Relaxed crystal structures

Ni6GaSn (P4/mmm), relaxed in r2SCAN:
{"group": "P4/mmm", "cell": {"a": 3.631, "c": 7.177}, "sites": [["Ni", "1a", 0, 0, 0], ["Ni", "1b", 0, 0, 0.5], ["Ni", "4i", 0, 0.5, 0.2369], ["Ga", "1c", 0.5, 0.5, 0], ["Sn", "1d", 0.5, 0.5, 0.5]]}

Ni6SiB (P4/mmm), relaxed in r2SCAN:
{"group": "P4/mmm", "cell": {"a": 3.409, "c": 6.759}, "sites": [["Ni", "1a", 0, 0, 0], ["Ni", "1b", 0, 0, 0.5], ["Ni", "4i", 0, 0.5, 0.2377], ["B", "1c", 0.5, 0.5, 0], ["Si", "1d", 0.5, 0.5, 0.5]]}

Ni6InPb (P4/mmm), relaxed in r2SCAN:
{"group": "P4/mmm", "cell": {"a": 3.734, "c": 7.46}, "sites": [["Ni", "1a", 0, 0, 0], ["Ni", "1b", 0, 0, 0.5], ["Ni", "4i", 0, 0.5, 0.2446], ["In", "1c", 0.5, 0.5, 0], ["Pb", "1d", 0.5, 0.5, 0.5]]}
